Relaxed structures: amorphous In85Mg15 oxide

A learned potential made each cell by melting and quenching, and DFT then relaxed it at 0 K.

A cell of the glass, with its volume free (In34Mg6O57), relaxed in r2SCAN+rVV10:
97
Lattice="10.8641 0 0 0 10.8641 0 0 0 10.8641" pbc="T T T"
O 1.417 2.36 0.124
O 4.938 6.176 0.166
In 0.955 0.179 0.388
O 5.032 3.454 0.351
In 4.707 10.438 0.392
In 10.253 3.007 0.726
O 8.05 3.207 0.736
O 10.121 8.366 0.86
O 6.62 0.329 0.971
In 3.18 2.883 1.139
O 9.924 0.838 1.16
O 10.413 5.37 1.193
In 8.666 6.831 1.443
O 6.938 8.025 1.401
In 3.275 7.027 1.583
O 3.86 1.07 1.773
In 5.65 4.891 1.831
O 2.622 4.655 2.013
O 4.204 9.076 2.143
O 1.168 10.487 2.397
O 7.577 5.384 2.601
O 10.356 3.164 2.808
O 1.54 7.177 2.84
In 0.065 8.633 2.816
In 6.332 0.772 2.917
In 8.143 3.336 2.884
In 0.813 5.142 2.913
O 5.976 3.06 3.024
O 4.696 6.341 2.992
In 5.874 8.038 3.207
In 3.112 10.586 3.175
In 10.358 0.924 3.279
O 9.233 7.478 3.453
O 8.211 1.348 3.851
O 6.648 9.816 4.027
O 9.964 9.95 4.116
O 4.712 0.882 4.276
In 8.498 5.925 4.621
O 10.678 5.36 4.733
O 0.427 1.769 4.94
In 5.032 3.041 4.882
O 8.332 3.895 4.912
In 8.414 8.968 5.044
O 7.001 7.316 5.05
O 2.381 10.295 5.072
O 3.083 3.233 5.434
In 10.381 3.448 5.647
O 4.44 8.378 5.614
In 5.152 10.31 5.712
Mg 2.53 8.528 5.901
In 8.109 1.049 5.97
In 2.175 1.399 5.963
O 5.618 4.794 5.979
O 6.299 2.149 6.387
O 2.041 6.737 6.507
In 5.474 6.818 6.508
O 9.657 8.059 6.53
O 7 10.182 6.69
Mg 2.921 4.736 6.766
In 0.084 6.204 6.753
In 7.363 4.011 6.932
O 9.68 0.012 6.957
O 3.996 0.689 7.006
O 8.88 5.536 7.016
O 9.022 2.61 7.05
O 0.912 4.228 7.056
O 2.036 9.142 7.781
In 10.766 9.367 7.861
O 1.357 1.425 8.01
Mg 5.031 2.165 7.959
O 4.059 6.071 7.968
O 6.573 6.91 8.233
O 3.548 3.416 8.383
In 8.6 7.21 8.373
In 2.951 0.015 8.611
In 9.879 1.393 8.57
In 2.521 7.209 8.737
O 10.779 7.334 8.735
In 6.71 10.383 8.779
O 6.622 3.7 8.923
In 1.425 3.43 8.981
O 5.241 0.976 9.478
O 10.095 3.324 9.535
In 4.794 4.751 9.457
O 8.073 0.923 9.573
O 8.045 8.938 9.558
O 5.125 9.151 9.614
O 10.609 10.498 9.638
O 1.72 5.379 9.661
Mg 8.285 4.267 9.92
O 8.24 6.173 10.291
In 6.36 7.589 10.278
O 2.754 10.524 10.537
Mg 6.661 2.002 10.622
In 0.409 6.741 10.727
O 2.257 7.753 10.777
Mg 8.909 10.271 10.836

A cell of the glass, with its volume free (In34Mg6O57), relaxed in r2SCAN+rVV10:
97
Lattice="10.865 0 0 0 10.865 0 0 0 10.865" pbc="T T T"
O 5.449 5.096 0.317
O 2.973 3.506 0.417
In 7.897 0.308 0.521
In 0.182 10.228 0.499
O 8.467 4.079 0.648
O 0.891 5.513 1.217
Mg 1.764 2.102 1.266
O 0.276 8.131 1.272
O 9.012 9.506 1.306
O 6.286 10.379 1.648
O 3.728 6.653 1.68
In 5.151 8.385 1.676
O 5.573 2.823 1.847
In 4.619 0.738 1.94
In 10.32 4.276 1.863
In 4.058 4.538 1.869
O 8.431 1.388 2.342
In 1.76 7.055 2.318
O 3.628 9.644 2.264
In 7.533 3.247 2.475
O 0.404 10.73 2.492
O 2.887 1.41 2.762
O 0.565 2.777 2.757
O 6.668 8.027 3.001
O 8.781 4.837 3.11
In 10.063 8.932 3.066
In 7.151 10.202 3.507
In 2.251 10.32 3.645
In 10.224 1.275 3.676
O 3.744 3.883 3.779
O 1.167 8.473 3.878
O 1.466 5.79 4.005
O 5.469 0.725 4.124
Mg 2.04 2.591 4.088
O 9.05 10.46 4.374
O 9.255 7.701 4.624
O 7.232 3.161 4.651
In 5.256 2.738 4.793
O 1.231 0.805 4.944
In 6.63 7.204 4.872
Mg 8.729 4.608 4.997
O 9.734 2.705 5.178
In 3.075 5.357 5.255
O 4.591 6.891 5.345
In 0.385 7.064 5.351
O 6.703 9.267 5.436
O 3.313 9.817 5.668
O 2.032 3.456 5.847
O 7.35 5.659 6.064
In 5.212 10.651 6.059
O 4.591 4.119 6.238
O 10.188 5.374 6.248
In 8.839 9.22 6.168
In 8.105 1.974 6.313
In 0.137 3.415 6.721
O 2.056 6.723 6.723
O 0.083 8.807 6.719
O 5.94 1.664 6.805
In 1.529 10.583 6.763
In 3.735 8.032 6.91
O 8.212 0.138 7.212
In 5.883 5.084 7.547
In 3.301 3.009 7.552
O 0.034 0.803 7.722
O 8.168 7.945 7.72
O 9.17 3.162 7.789
In 8.882 5.98 7.792
O 2.856 1.054 8.064
O 5.263 9.957 8.071
O 5.132 6.962 8.237
O 2.485 9.156 8.288
O 1.418 3.565 8.448
Mg 6.625 0.572 8.537
In 0.932 7.716 8.498
Mg 9.463 10.576 8.714
O 4.522 4.048 8.867
O 7.459 4.936 8.896
In 6.577 8.437 9.09
In 0.952 1.668 9.327
O 10.365 6.285 9.327
In 3.63 10.398 9.543
O 2.287 6.531 9.649
O 10.583 9.147 9.582
O 7.653 10.122 9.617
In 8.938 2.934 9.838
O 7.055 1.966 9.966
In 1.322 4.806 10.184
In 4.224 6.487 10.157
O 9.748 0.898 10.306
In 5.177 2.93 10.481
O 4.779 8.538 10.48
O 4.648 0.911 10.664
O 7.518 7.308 10.67
O 1.857 0.494 10.785
O 0.138 3.139 10.776
Mg 7.295 5.435 10.763
In 9.49 7.783 10.787

A cell of the glass, with its volume free (In34Mg6O57), relaxed in r2SCAN+rVV10:
97
Lattice="10.9207 0 0 0 10.9207 0 0 0 10.9207" pbc="T T T"
Mg 1.595 3.26 0.202
O 6.095 6.106 0.26
O 8.533 8.759 0.435
Mg 4.551 1.999 0.549
In 1.75 10.647 0.507
In 7.984 2.721 0.637
O 5.234 9.007 0.944
In 9.109 10.863 0.901
O 8.509 4.689 1.049
O 9.775 1.885 1.299
O 7.26 0.834 1.425
O 0.428 4.247 1.381
O 2.729 6.705 1.364
O 1.687 1.615 1.53
In 6.948 5.627 2.083
O 4.617 1.266 2.349
Mg 9.123 8.177 2.292
In 3.873 8.021 2.422
O 2.326 9.834 2.404
In 5.951 10.465 2.416
In 1.284 5.732 2.528
O 5.96 3.96 2.651
O 10.029 10.012 2.703
In 10.82 2.661 2.837
O 10.808 7.224 2.824
O 7.562 9.253 3.024
In 2.772 0.948 3.218
O 5.398 6.662 3.3
O 8.163 6.702 3.421
Mg 5.905 2.286 3.477
O 2.773 4.597 3.476
In 0.731 8.979 3.67
O 4.929 9.192 3.822
O 0.052 4.479 4.011
O 9.28 1.876 4.224
In 4.683 4.905 4.157
In 8.574 10.824 4.163
O 6.583 0.681 4.269
O 1.375 2.128 4.307
O 2.42 7.905 4.48
In 6.733 7.998 4.505
In 9.688 5.932 4.615
O 3.264 0.413 5.235
O 5.026 3.009 5.157
In 1.849 4.029 5.238
O 0.312 10.312 5.331
O 10.624 7.587 5.411
In 3.732 9.322 5.508
O 8.139 9.372 5.739
In 5.438 1.053 6.042
In 8.796 2.754 6.014
O 8.476 4.811 5.95
In 1.32 1.071 6.133
O 3.74 5.413 6.064
In 1.552 7.034 6.348
O 0.704 5.205 6.547
O 6.476 7.219 6.452
In 10.052 9.157 6.609
O 5.319 10.011 6.692
O 7.324 1.681 6.931
O 2.356 2.946 7.022
Mg 4.476 3.715 6.959
O 10.502 2.158 7.094
O 3.089 8.201 7.178
In 4.674 6.718 7.556
In 7.007 9.208 7.659
In 7.811 5.683 7.755
O 1.651 0.199 8.008
O 4.785 1.977 7.951
O 0.431 8.133 8.028
O 5.862 4.865 8.093
In 0.381 3.931 8.165
O 9.243 10.085 8.275
Mg 1.938 9.278 8.362
O 9.336 4.666 8.849
O 8.151 7.543 8.778
In 10.35 0.911 8.92
In 6.717 1.577 8.923
In 2.874 1.828 8.855
O 5.471 8.122 8.953
O 3.587 6.014 9.2
O 6.437 10.477 9.363
O 0.885 2.286 9.569
In 9.918 8.508 9.66
O 8.605 1.577 9.847
O 1.106 4.925 9.84
In 4.545 9.719 9.952
In 4.981 4.702 10.081
O 2.525 8.951 10.174
In 2.024 6.803 10.299
O 3.557 0.547 10.472
O 3.46 3.293 10.5
O 10.796 10.383 10.538
O 6.124 2.88 10.552
In 6.796 7.936 10.567
In 10.12 5.218 10.778
O 10.895 7.164 10.87

A cell of the glass, with its volume free (In34Mg6O57), relaxed in r2SCAN+rVV10:
97
Lattice="10.8141 0 0 0 10.8141 0 0 0 10.8141" pbc="T T T"
O 9.844 8.531 0.397
In 5.459 6.15 0.649
O 6.485 4.308 0.695
O 3.722 7.385 0.686
O 2.09 10.258 0.741
O 7.746 10.376 0.881
O 6.719 7.802 0.988
In 6.135 0.982 1.099
In 8.494 3.683 1.148
In 0.156 5.575 1.117
O 2.133 2.13 1.177
O 10.334 0.633 1.405
O 4.795 10.208 1.446
In 0.473 9.486 1.729
In 3.134 3.887 1.843
O 10.406 3.777 2.003
O 7.567 2.058 2.133
O 4.654 2.307 2.131
In 8.62 7.858 2.061
O 1.878 5.541 2.234
In 3.234 0.527 2.327
O 4.642 5.31 2.636
Mg 6.013 8.909 2.647
In 0.454 2.091 2.694
In 3.09 7.1 2.724
O 10.06 6.519 2.762
In 8.65 0.387 2.976
In 6.064 3.704 2.978
O 9.719 9.384 3.142
O 7.938 4.525 3.249
O 1.716 8.637 3.236
O 1.544 0.6 3.613
O 7.28 7.458 3.609
O 6.836 10.434 3.634
O 1.891 3.419 3.665
O 4.555 8.201 3.697
Mg 0.649 5.055 3.815
O 9.667 1.766 4.285
Mg 8.687 6.137 4.268
O 4.027 0.478 4.401
O 6.44 2.601 4.786
In 0.144 8.718 4.769
In 2.694 2.014 4.927
O 1.495 6.406 5.022
Mg 5.986 7.054 5.038
In 8.471 3.405 5.069
In 3.429 9.19 5.135
In 5.968 0.477 5.24
O 10.036 4.749 5.155
O 9.517 7.439 5.594
O 3.643 3.774 5.874
O 6.803 5.198 5.861
O 9.659 10.145 5.917
Mg 3.026 5.698 5.96
O 4.218 7.173 6.056
O 1.642 9.517 6.054
In 10.381 1.158 6.266
O 1.458 1.874 6.569
In 5.619 3.482 6.585
In 0.09 6.158 6.589
O 4.738 9.987 6.628
O 6.829 7.858 6.74
O 6.251 1.401 7.074
O 9.052 2.499 7.15
In 8.692 8.812 7.166
O 2.021 5.433 7.688
In 2.281 3.367 7.766
In 7.263 5.933 7.844
In 4.952 8.109 7.768
O 10.726 8.069 7.915
O 9.477 5.488 7.97
In 1.439 9.506 8.119
In 4.781 0.578 8.33
O 4.152 2.726 8.3
O 6.834 3.889 8.352
Mg 7.609 1.707 8.473
O 8.14 10.418 8.722
O 2.975 8.192 8.801
In 9.768 3.68 8.92
O 8.076 7.556 9.007
O 0.195 0.102 9.121
O 2.912 0.111 9.078
O 5.287 6.337 9.105
O 0.922 3.072 9.313
O 5.352 9.515 9.356
In 2.903 6.214 9.555
In 9.995 7.036 9.59
In 5.378 3.562 9.832
O 5.967 1.521 9.919
O 8.758 2.297 10.11
In 7.186 9.035 10.138
In 1.554 1.251 10.225
In 9.346 0.251 10.384
O 1.037 6.536 10.36
O 9.346 5.142 10.624
In 3.663 9.284 10.597
O 3.753 4.611 10.694

A cell of the glass, with its volume free (In34Mg6O57), relaxed in r2SCAN+rVV10:
97
Lattice="10.8466 0 0 0 10.8466 0 0 0 10.8466" pbc="T T T"
O 6.421 0.603 0.161
O 10.449 5.342 0.153
O 2.548 6.334 0.462
O 9.256 10.669 0.596
In 2.49 10.827 0.652
In 9.301 6.971 0.786
O 1.742 3.475 0.948
O 7.574 8.241 0.942
In 3.624 4.649 0.982
O 3.22 8.983 1.029
O 3.889 1.491 1.214
O 9.345 2.726 1.247
O 5.762 4.933 1.327
In 10.55 1.122 1.692
In 7.459 3.684 1.655
In 5.972 6.969 1.765
In 5.566 0.497 2.074
In 10.792 4.55 2.059
In 2.316 7.537 2.227
In 8.608 9.535 2.284
O 1.556 0.497 2.503
O 9.977 8.049 2.492
O 8.631 5.192 2.576
In 2.494 2.437 2.713
O 6.497 2.24 2.799
O 4.221 7.041 3.045
O 3.736 4.083 3.073
O 1.087 6.037 3.1
O 6.894 10.148 3.193
O 0.495 2.958 3.29
O 9.392 0.535 3.405
O 6.883 7.442 3.581
O 4.372 10.279 3.562
Mg 5.225 3.027 4.062
O 1.835 8.615 4.077
In 10.831 7.506 4.327
In 2.461 10.57 4.33
In 5.498 8.75 4.398
In 7.768 5.838 4.537
O 3.426 1.816 4.602
In 3.827 5.645 4.577
In 7.598 0.582 4.678
In 10.355 1.952 4.734
O 5.863 4.757 4.944
O 9.708 5.889 5.295
O 6.298 2.007 5.424
O 1.014 0.705 5.504
O 9.619 8.869 5.52
O 4.26 7.494 5.794
O 6.368 10.069 5.968
O 9.089 0.981 6.094
O 2.576 4.731 6.062
In 2.199 2.531 6.207
O 0.892 7.173 6.281
Mg 10.486 10.362 6.346
In 4.86 0.807 6.403
O 0.11 3.136 6.407
O 7.369 6.838 6.402
O 3.219 10.318 6.554
In 0.464 5.171 6.657
In 2.448 8.339 6.724
In 6.314 3.683 6.818
O 4.348 2.887 6.983
In 9.254 7.478 7.029
In 5.618 7.15 7.331
O 8.193 3.779 7.478
Mg 9.381 2.226 7.588
O 0.651 9.841 7.944
In 7.182 10.244 7.979
O 5.428 5.265 8.144
Mg 2.214 0.098 8.249
O 5.924 1.055 8.206
In 3.515 4.39 8.192
O 2.2 2.019 8.261
O 10.202 6.066 8.262
O 2.796 7.475 8.601
O 5.744 8.744 8.639
O 8.504 8.702 8.648
O 8.828 0.538 8.706
O 1.588 4.7 8.781
In 8.965 4.646 9.313
O 9.979 2.835 9.352
In 10.18 9.869 9.613
In 1.075 6.53 9.747
O 3.562 10.629 9.655
In 4.884 1.577 9.947
In 1.106 2.852 9.858
Mg 7.087 7.907 9.914
In 3.989 8.467 9.985
O 4.311 3.646 10.052
Mg 6.048 5.051 10.126
O 7.817 6.115 10.153
O 7.27 3.41 10.352
In 8.3 1.571 10.457
O 0.795 0.778 10.598
O 5.335 7.032 10.613
O 10.822 8.122 10.556

A cell of the glass, with its volume free (In34Mg6O57), relaxed in r2SCAN+rVV10:
97
Lattice="10.9005 0 0 0 10.9005 0 0 0 10.9005" pbc="T T T"
O 5.948 4.169 0.164
O 8.968 9.167 0.211
O 6.907 7.156 0.253
O 2.947 0.614 0.359
O 0.138 1.38 0.622
In 7.424 10.725 0.559
O 9.026 4.202 0.774
O 2.6 3.864 0.865
O 5.694 0.973 0.96
In 10.548 10.21 1.012
Mg 2.595 9.437 1.222
O 10.014 6.731 1.27
In 1.892 2.073 1.491
O 2.031 7.316 1.506
In 5.306 7.981 1.455
In 9.276 2.236 1.736
Mg 8.298 7.767 1.728
O 8.917 0.216 2.15
In 6.334 4.529 2.125
In 2.794 5.506 2.11
O 6.819 9.27 2.115
O 4.784 6.116 2.216
Mg 0.304 7.785 2.541
O 1.065 9.795 2.485
In 4.699 0.376 2.62
O 7.561 2.884 2.717
In 9.586 5.179 2.659
O 3.987 9.275 2.658
O 10.569 3.316 3.045
O 7.656 5.952 3.017
O 2.859 1.305 3.172
O 9.308 8.542 3.25
In 7.983 10.163 3.829
O 2.311 4.697 3.932
O 10.825 6.358 3.935
O 5.567 3.918 4.027
O 5.969 0.356 4.234
In 1.55 0.029 4.264
In 4.097 8.385 4.53
In 6.977 2.282 4.645
O 8.804 1.087 4.862
In 9.973 2.842 4.996
In 6.76 5.626 4.991
O 5.859 7.574 5.005
In 3.806 3.94 5.087
In 9.69 7.801 5.202
O 0.293 9.52 5.2
O 3.114 10.027 5.441
O 8.149 3.951 5.544
In 1.137 5.659 5.51
O 0.612 1.453 5.604
O 2.812 7.187 5.609
O 8.408 9.417 5.863
O 3.425 2.163 6.078
O 8.161 6.656 6.194
In 4.576 0.432 6.27
O 10.811 4.092 6.434
O 5.165 5.029 6.428
In 10.005 10.847 6.415
O 6.195 1.812 6.531
Mg 6.865 8.287 6.528
O 0.167 7.125 6.674
In 1.567 8.716 6.741
O 2.524 4.687 6.824
In 1.65 2.745 7.06
O 5.851 9.92 7.058
In 8.934 5.073 7.396
In 3.812 6.349 7.377
In 5.483 3.33 7.747
O 0.685 10.274 7.825
O 9.001 0.869 7.935
Mg 7.081 0.477 7.98
O 2.995 8.169 8.225
O 6.077 7.493 8.328
O 6.988 4.628 8.497
O 3.871 0.167 8.582
In 4.884 9.21 8.875
O 1.234 2.054 8.961
O 3.802 3.082 8.956
O 9.077 6.595 8.975
O 9.538 3.825 9.06
O 6.344 1.909 9.153
In 1.92 0.024 9.352
In 10.128 1.826 9.358
O 3.849 5.911 9.486
In 7.974 8.189 9.541
O 6.836 9.969 9.554
Mg 2.649 4.344 9.841
In 5.894 5.893 9.806
O 1.202 5.677 9.858
In 7.625 3.333 10.11
In 4.563 1.561 10.18
In 2.261 7.429 10.174
In 10.145 5.544 10.41
O 1.236 9.351 10.61
O 8.534 1.535 10.725
O 4.046 8.647 10.801
